Relaxed surfaces of ZnCdSb4 (P41)

Miller indices refer to the conventional cell with roughly a = 6.0 Å, c = 21.6 Å. A slab's termination, or an adsorbate's site, needn't be the most stable one. Unless it was free, the lattice is the bulk crystal's, which may come from another functional.

A (001) slab (4 Cd, 16 Sb and 4 Zn atoms), relaxed in r2SCAN+rVV10 with the first 12 atoms held:
24
Lattice="6.047 0 0 0 6.047 0 0 0 33.762" pbc="T T F"
Sb 4.989 0.867 12.586
Zn 0.858 5.073 12.619
Sb 5.988 3.014 14.074
Sb 2.857 5.87 14.151
Sb 1.9 1.879 15.776
Cd 3.917 3.828 15.78
Zn 0.974 0.858 18.014
Sb 5.18 4.989 17.982
Sb 0.178 2.857 19.546
Sb 3.033 5.988 19.47
Sb 4.169 1.9 21.172
Cd 2.219 3.917 21.176
Sb 1.046 1.22 6.954
Zn 5.357 5.472 7.74
Sb 2.969 0.105 8.658
Sb 5.934 3.123 8.757
Cd 3.834 2.136 10.383
Sb 1.895 4.162 10.383
Zn 5.187 0.953 23.403
Sb 1.063 5.166 23.382
Sb 6.028 3.066 24.878
Sb 3.227 0.113 24.955
Cd 2.427 2.536 26.088
Sb 4.372 4.384 26.777

A (110) slab (12 Cd, 48 Sb and 12 Zn atoms), relaxed in r2SCAN+rVV10:
72
Lattice="8.5518 0 0 0 21.5833 0 0 0 27.1769" pbc="T T F"
Sb 6.928 4.499 7.215
Sb 2.91 7.019 7.332
Cd 1.023 5.085 7.824
Zn 5.274 6.285 8.114
Sb 4.897 11.847 8.336
Sb 8.512 9.651 8.508
Sb 6.265 18.578 8.814
Sb 2.259 18.732 8.808
Zn 4.237 1.265 9.105
Sb 6.949 13.649 9.06
Sb 2.094 2.779 9.186
Cd 8.446 20.263 9.182
Sb 6.304 2.839 9.36
Sb 6.276 8.342 9.596
Sb 2.04 8.209 9.717
Sb 2.706 12.582 9.799
Sb 4.312 20.379 9.826
Zn 0.014 11.781 10.085
Sb 8.507 1.275 10.188
Cd 4.093 10.006 10.5
Zn 7.233 17.449 11.032
Sb 1.388 17.254 11.082
Cd 3.148 15.044 11.214
Sb 5.97 15.115 11.246
Sb 2.7 4.383 11.471
Cd 5.51 4.379 11.626
Zn 1.259 6.598 11.652
Sb 7.141 6.663 11.71
Cd 4.249 20.523 12.613
Zn 8.549 1.299 12.819
Sb 0.092 11.883 12.786
Sb 6.473 18.86 13.145
Sb 4.212 9.688 13.272
Sb 2.217 18.727 13.345
Sb 6.433 13.439 13.503
Sb 2.284 13.564 13.51
Sb 6.395 2.647 13.674
Sb 1.992 2.772 13.667
Sb 2.059 7.935 13.832
Sb 0.064 20.48 13.905
Sb 6.355 8.068 14.032
Sb 4.184 1.092 14.391
Zn 4.279 12.091 14.358
Cd 0.027 9.732 14.564
Zn 3.017 17.39 15.525
Sb 5.687 17.455 15.467
Cd 7.318 15.17 15.551
Sb 1.576 15.175 15.706
Sb 6.858 4.323 15.931
Cd 1.128 4.252 15.963
Sb 2.888 6.462 16.095
Zn 5.594 6.657 16.145
Cd 0.183 20.798 16.677
Sb 4.321 12.067 16.989
Zn 4.262 0.99 17.092
Sb 1.57 1.79 17.378
Sb 8.516 9.587 17.351
Sb 2.236 19 17.459
Sb 6.551 19.133 17.581
Sb 6.524 13.631 17.816
Cd 4.382 9.471 17.995
Sb 2.182 13.57 17.991
Sb 5.879 2.857 18.117
Zn 0.039 12.056 18.072
Sb 6.563 7.786 18.363
Sb 2.017 7.94 18.369
Sb 4.315 20.442 18.669
Sb 7.931 1.056 18.841
Zn 7.554 17.077 19.063
Cd 3.253 15.877 19.353
Sb 1.366 17.811 19.845
Sb 5.9 15.291 19.962

A (110) slab (12 Cd, 48 Sb and 12 Zn atoms), relaxed in r2SCAN+rVV10:
72
Lattice="8.5518 0 0 0 21.5833 0 0 0 27.1769" pbc="T T F"
Sb 2.852 7.044 7.236
Sb 6.9 4.529 7.277
Cd 1.035 5.064 7.799
Zn 5.177 6.32 8.076
Sb 4.876 11.891 8.337
Sb 8.457 9.68 8.508
Sb 2.274 18.734 8.827
Sb 6.271 18.551 8.861
Zn 4.216 1.223 9.124
Sb 6.938 13.66 9.083
Sb 2.085 2.758 9.165
Cd 8.463 20.209 9.178
Sb 6.291 2.815 9.357
Sb 6.248 8.323 9.575
Sb 2.001 8.212 9.651
Sb 2.686 12.635 9.789
Sb 4.332 20.346 9.865
Zn 0.047 11.809 10.083
Sb 8.496 1.247 10.157
Cd 4.055 10.009 10.468
Sb 1.413 17.259 11.112
Zn 7.265 17.461 11.085
Cd 3.171 15.05 11.239
Sb 5.983 15.132 11.276
Sb 2.684 4.38 11.438
Cd 5.494 4.368 11.645
Zn 1.242 6.606 11.601
Sb 7.126 6.644 11.677
Cd 4.257 20.516 12.657
Zn 8.542 1.272 12.791
Sb 0.117 11.908 12.786
Sb 4.185 9.693 13.244
Sb 6.486 18.874 13.192
Sb 2.235 18.717 13.384
Sb 6.43 13.42 13.508
Sb 2.314 13.574 13.545
Sb 1.962 2.782 13.632
Sb 6.398 2.628 13.669
Sb 2.041 7.925 13.793
Sb 0.091 20.484 13.933
Sb 6.342 8.083 13.985
Sb 4.159 1.116 14.391
Zn 4.286 12.063 14.386
Cd 0.019 9.725 14.52
Cd 7.334 15.159 15.532
Sb 5.702 17.435 15.5
Zn 3.034 17.397 15.576
Sb 1.592 15.172 15.739
Cd 1.105 4.258 15.938
Sb 6.845 4.341 15.901
Sb 2.863 6.468 16.064
Zn 5.562 6.67 16.092
Cd 0.221 20.801 16.709
Sb 4.332 12.039 17.02
Zn 4.229 1.017 17.094
Sb 8.496 9.554 17.312
Sb 1.59 1.844 17.388
Sb 2.275 19.004 17.526
Sb 6.579 19.115 17.602
Sb 6.537 13.606 17.82
Cd 4.365 9.417 17.999
Sb 2.191 13.549 18.012
Sb 5.889 2.868 18.094
Zn 0.06 12.015 18.053
Sb 6.557 7.76 18.316
Sb 2.002 7.942 18.35
Sb 4.371 20.471 18.669
Sb 7.952 1.099 18.84
Zn 7.651 17.112 19.101
Cd 3.241 15.856 19.377
Sb 5.928 15.321 19.9
Sb 1.424 17.836 19.941

A (103) slab (12 Cd, 48 Sb and 12 Zn atoms), relaxed in r2SCAN+rVV10 with the first 26 atoms held:
72
Lattice="6.047 0 0 0 28.1946 0 0 0 28.0452" pbc="T T F"
Sb 3.014 14.456 11.597
Sb 0.178 0.272 11.819
Cd 2.219 2.202 12.057
Cd 2.131 9.131 12.199
Zn 0.974 26.008 12.364
Sb 1.058 4.7 12.506
Sb 3.19 6.57 12.713
Sb 5.988 20.488 12.807
Cd 3.917 22.318 13.282
Sb 4.989 17.967 13.493
Sb 4.169 0.901 13.597
Sb 5.18 24.75 13.809
Sb 5.87 12.639 13.879
Sb 3.033 26.532 14.002
Sb 1.879 14.499 14.192
Sb 0.867 10.069 14.504
Sb 1.9 21.06 14.771
Zn 0.858 16.808 14.923
Sb 0.059 4.458 15.107
Sb 4.147 6.491 15.333
Sb 2.857 18.493 15.299
Zn 5.189 2.018 15.747
Cd 3.828 13.204 15.738
Zn 5.073 8.861 15.991
Sb 3.014 10.565 16.226
Sb 0.178 24.576 16.448
Sb 5.991 4.261 6.791
Sb 1.01 8.675 7.787
Cd 1.842 6 7.919
Sb 3.4 10.268 7.897
Sb 0.035 24.318 7.901
Zn 0.83 2.267 8.128
Cd 1.969 12.474 8.548
Sb 4.75 21.934 8.571
Sb 4.237 4.845 8.908
Cd 4.165 26.009 8.983
Sb 5.201 0.457 9.158
Sb 5.877 16.916 9.165
Sb 3.12 2.294 9.416
Zn 0.695 21.149 10.031
Sb 0.642 14.303 10.075
Sb 1.788 25.011 10.073
Sb 0.124 8.351 10.423
Sb 1.483 18.685 10.448
Sb 4.141 10.342 10.631
Sb 2.858 22.501 10.649
Zn 5.199 5.94 11.099
Cd 3.76 17.125 11.106
Zn 5.031 12.683 11.383
Cd 2.151 26.61 16.653
Cd 2.146 5.208 16.839
Zn 0.872 22.097 16.999
Sb 1.089 0.909 17.19
Sb 3.3 2.691 17.437
Sb 0.01 16.604 17.452
Sb 4.81 20.793 17.834
Cd 3.798 18.169 18.05
Sb 4.98 14.112 18.098
Sb 3.983 25.01 18.069
Sb 5.884 8.711 18.492
Sb 1.871 10.595 18.834
Sb 2.904 22.447 18.837
Zn 1.206 13.182 19.047
Sb 0.817 6.104 19.121
Zn 5.253 26.862 19.307
Sb 1.788 17.087 19.627
Sb 0.423 0.818 19.932
Zn 4.59 4.98 20.02
Cd 3.546 8.657 20.039
Sb 4.07 2.385 20.103
Sb 3.059 14.635 20.176
Sb 2.678 6.355 21.233

A (104) slab (12 Cd, 48 Sb and 12 Zn atoms), relaxed in r2SCAN+rVV10 with the first 24 atoms held:
72
Lattice="6.047 0 0 0 32.4177 0 0 0 24.6742" pbc="T T F"
Sb 5.87 5.947 11.216
Sb 5.988 13.869 11.276
Sb 0.059 30.093 11.263
Sb 0.178 21.908 11.438
Sb 0.867 3.314 11.468
Zn 5.189 27.587 11.548
Sb 4.989 11.276 11.595
Zn 0.974 19.396 11.626
Sb 1.879 7.743 11.792
Sb 4.147 32.073 11.778
Cd 2.219 23.783 11.948
Cd 3.917 15.613 12.007
Sb 1.058 26.192 12.749
Zn 5.073 1.907 12.768
Zn 0.858 9.925 12.845
Sb 5.18 17.945 12.877
Cd 3.828 6.242 13.137
Cd 2.131 30.621 13.078
Sb 3.014 3.56 13.243
Sb 3.19 28.013 13.222
Sb 1.9 14.155 13.302
Sb 3.033 19.681 13.322
Sb 4.169 22.276 13.288
Sb 2.857 11.539 13.458
Sb 0.201 2.451 7.034
Sb 0.051 18.28 7.011
Sb 5.863 26.5 6.951
Sb 5.897 10.481 7.206
Sb 0.986 7.863 7.286
Sb 4.805 15.802 7.356
Zn 5.435 0.203 8.047
Zn 0.786 24.373 8.042
Sb 4.496 4.163 8.215
Sb 1.534 12.244 8.33
Cd 4.173 19.788 8.313
Cd 1.806 27.891 8.281
Zn 5.207 6.621 8.681
Zn 0.676 14.695 8.739
Sb 1.059 30.641 8.691
Sb 5.176 22.424 8.828
Cd 2.199 2.828 9.048
Cd 3.738 10.754 9.142
Sb 3.097 0.123 9.239
Sb 3.013 8.05 9.203
Sb 4.217 26.807 9.229
Sb 1.806 18.637 9.251
Sb 3.088 24.214 9.335
Sb 2.843 16.05 9.42
Sb 5.892 1.467 15.234
Sb 0.002 9.387 15.327
Sb 0.013 25.601 15.273
Sb 0.106 17.446 15.493
Sb 0.888 31.252 15.491
Sb 4.98 6.826 15.6
Zn 0.737 14.899 15.567
Zn 5.281 23.023 15.569
Sb 1.88 3.279 15.832
Sb 4.179 27.649 15.816
Cd 2.296 19.141 16.032
Cd 3.774 10.856 16.117
Sb 1.413 21.762 16.31
Zn 4.628 30.263 16.312
Zn 1.2 5.802 16.422
Sb 4.805 13.453 16.432
Cd 2.465 25.576 16.628
Cd 3.567 1.232 16.792
Sb 2.915 15.161 17.231
Sb 1.787 9.544 17.542
Sb 4.189 17.685 17.456
Sb 3.421 23.155 17.521
Sb 3.068 7.044 17.739
Sb 2.649 31.227 17.716
